Relaxed crystal structures

HfZr3OBr4 (R3m), relaxed in r2SCAN+rVV10:
{"group": "R3m", "cell": {"a": 3.56, "c": 56.516}, "sites": [["Hf", "3a", 0, 0, 0], ["Zr", "3a", 0, 0, 0.2082], ["Zr", "3a", 0, 0, 0.5004], ["Zr", "3a", 0, 0, 0.7094], ["O", "3a", 0, 0, 0.6713], ["Br", "3a", 0, 0, 0.2989], ["Br", "3a", 0, 0, 0.4094], ["Br", "3a", 0, 0, 0.8007], ["Br", "3a", 0, 0, 0.9079]]}
